Relaxed surfaces of BiCuTe2 (P3m1)

Miller indices refer to the conventional cell with roughly a = 4.3 Å, c = 7.0 Å. A slab's termination, or an adsorbate's site, needn't be the most stable one. Unless it was free, the lattice is the bulk crystal's, which may come from another functional.

A (0001) slab (2 Bi, 2 Cu and 4 Te atoms), relaxed in r2SCAN+rVV10 with the first 4 atoms held:
8
Lattice="4.3635 0 0 -2.1818 3.7789 0 0 0 25.9969" pbc="T T F"
Bi 0 0 9.989
Te 0 2.519 11.706
Cu 0 2.519 14.291
Te 2.182 1.26 14.95
Te 2.182 1.26 7.665
Cu 0 2.519 8.074
Bi 0 0 17.113
Te 0 2.519 18.804

A (11-20) slab (7 Bi, 7 Cu and 14 Te atoms), relaxed in r2SCAN+rVV10:
28
Lattice="7.0612 0 0 0 7.5578 0 0 0 27.5506" pbc="T T F"
Te 1.694 4.983 7.046
Te 5.058 2.616 7.129
Bi 0.087 7.374 7.5
Cu 3.967 4.674 8.083
Bi 6.978 3.682 9.098
Cu 4.389 1.49 9.31
Te 1.783 1.278 9.385
Te 5.066 6.475 9.496
Te 1.841 5.049 11.488
Te 5.092 2.563 11.594
Bi 0.197 0.002 11.69
Cu 4.379 5.03 11.682
Te 1.916 1.328 13.775
Cu 4.494 1.317 13.775
Bi 0.26 3.881 13.775
Te 5.154 6.352 13.775
Bi 0.197 0.002 15.861
Cu 4.379 5.03 15.868
Te 5.092 2.563 15.957
Te 1.841 5.049 16.063
Te 5.066 6.475 18.055
Te 1.783 1.278 18.166
Cu 4.389 1.49 18.241
Bi 6.978 3.682 18.453
Cu 3.967 4.674 19.467
Bi 0.087 7.374 20.051
Te 5.058 2.616 20.421
Te 1.694 4.983 20.505

A (01-13) slab (7 Bi, 7 Cu and 14 Te atoms), relaxed in r2SCAN+rVV10 with the first 9 atoms held:
28
Lattice="4.3635 0 0 -2.1818 13.356 0 0 0 28.3556" pbc="T T F"
Bi 0 6.45 12.017
Cu 0 2.853 13.027
Te 2.182 4.27 13.134
Te 0 11.634 13.224
Bi 2.182 9.658 14.015
Cu 2.182 6.06 15.025
Te 0 7.478 15.132
Te 0 1.486 15.221
Bi 0 12.865 16.012
Te 2.182 2.09 7.265
Bi 0 0.206 8.232
Te 0 11.141 8.863
Te 0 5.269 9.217
Bi 2.182 3.35 10.006
Cu 2.182 10.804 10.116
Cu 0 12.747 10.867
Te 0 0.989 11.11
Te 2.182 8.442 11.199
Cu 0 9.174 17.117
Te 2.182 10.593 17.103
Te 2.182 4.683 17.23
Bi 0 2.703 18.26
Cu 2.182 12.827 18.347
Te 2.182 0.292 19.334
Te 0 8.076 19.408
Bi 2.182 6.11 19.832
Cu 2.182 2.602 20.377
Te 0 3.728 21.138

A (01-12) slab (6 Bi, 6 Cu and 12 Te atoms), relaxed in r2SCAN+rVV10 with the first 8 atoms held:
24
Lattice="4.3635 0 0 0 10.3432 0 0 0 28.4286" pbc="T T F"
Te 2.182 7.66 12.39
Bi 0 5.567 12.784
Cu 0 1.843 13.08
Te 2.182 3.213 13.459
Te 0 0.078 14.969
Bi 2.182 8.329 15.364
Cu 2.182 4.604 15.66
Te 0 5.974 16.039
Te 2.182 2.249 7.282
Bi 0 0.213 7.824
Te 2.182 8.027 8.028
Cu 0 7.677 9.314
Te 0 5.024 9.765
Bi 2.182 2.954 10.232
Cu 2.182 9.209 10.304
Te 0 0.418 10.807
Te 2.182 2.827 17.552
Bi 0 0.69 18.148
Cu 0 7.192 18.343
Te 2.182 8.593 18.555
Cu 2.182 0.133 20.278
Bi 2.182 3.675 20.382
Te 0 5.694 20.383
Te 0 1.092 21.19
